Relaxed crystal structures

Hf3SiB4 (P-6m2), relaxed in r2SCAN:
{"group": "P-6m2", "cell": {"a": 3.139, "c": 11.162}, "sites": [["Hf", "1a", 0, 0, 0], ["Hf", "2g", 0, 0, 0.3088], ["B", "2h", "1/3", "2/3", 0.1562], ["B", "2i", "2/3", "1/3", 0.1573], ["Si", "1d", "1/3", "2/3", 0.5]]}

Hf2Os3Si (P63/mmc), relaxed in r2SCAN:
{"group": "P6_3/mmc", "cell": {"a": 5.333, "c": 7.789}, "sites": [["Hf", "4f", "1/3", "2/3", 0.0599], ["Si", "2a", 0, 0, 0], ["Os", "6h", 0.8306, 0.6612, 0.25]]}

Hf3SiB4 (Pmmm), relaxed in r2SCAN:
{"group": "Pmmm", "cell": {"a": 3.138, "b": 3.567, "c": 8.292}, "sites": [["Hf", "1a", 0, 0, 0], ["Hf", "2s", 0.5, 0, 0.3186], ["B", "2t", 0.5, 0.5, 0.1114], ["B", "2r", 0, 0.5, 0.218], ["Si", "1g", 0, 0.5, 0.5]]}

Hf2Fe3Si (P63/mmc), relaxed in PBEsol:
{"group": "P6_3/mmc", "cell": {"a": 4.897, "c": 7.849}, "sites": [["Hf", "4f", "1/3", "2/3", 0.0644], ["Si", "2a", 0, 0, 0], ["Fe", "6h", 0.8297, 0.6594, 0.25]]}

Hf4Ru5Si (P4/mmm), relaxed in r2SCAN:
{"group": "P4/mmm", "cell": {"a": 3.183, "c": 15.763}, "sites": [["Si", "1a", 0, 0, 0], ["Ru", "2h", 0.5, 0.5, 0.0871], ["Hf", "2g", 0, 0, 0.1902], ["Ru", "2h", 0.5, 0.5, 0.2932], ["Hf", "2g", 0, 0, 0.3969], ["Ru", "1d", 0.5, 0.5, 0.5]]}

Hf4Os5Si (P4/mmm), relaxed in r2SCAN:
{"group": "P4/mmm", "cell": {"a": 3.194, "c": 15.881}, "sites": [["Si", "1a", 0, 0, 0], ["Os", "2h", 0.5, 0.5, 0.0874], ["Hf", "2g", 0, 0, 0.1909], ["Os", "2h", 0.5, 0.5, 0.2935], ["Hf", "2g", 0, 0, 0.3972], ["Os", "1d", 0.5, 0.5, 0.5]]}

Hf3Be5Si (P-6m2), relaxed in r2SCAN:
{"group": "P-6m2", "cell": {"a": 3.787, "c": 9.65}, "sites": [["Si", "1c", "1/3", "2/3", 0], ["Be", "1e", "2/3", "1/3", 0], ["Hf", "2g", 0, 0, 0.1763], ["Be", "2h", "1/3", "2/3", 0.3483], ["Be", "2i", "2/3", "1/3", 0.3422], ["Hf", "1b", 0, 0, 0.5]]}

Hf4Ru5Si (R-3m), relaxed in r2SCAN:
{"group": "R-3m", "cell": {"a": 4.48, "c": 27.608}, "sites": [["Si", "3a", 0, 0, 0], ["Ru", "6c", 0, 0, 0.0976], ["Hf", "6c", 0, 0, 0.2009], ["Ru", "6c", 0, 0, 0.3007], ["Hf", "6c", 0, 0, 0.3961], ["Ru", "3b", 0, 0, 0.5]]}
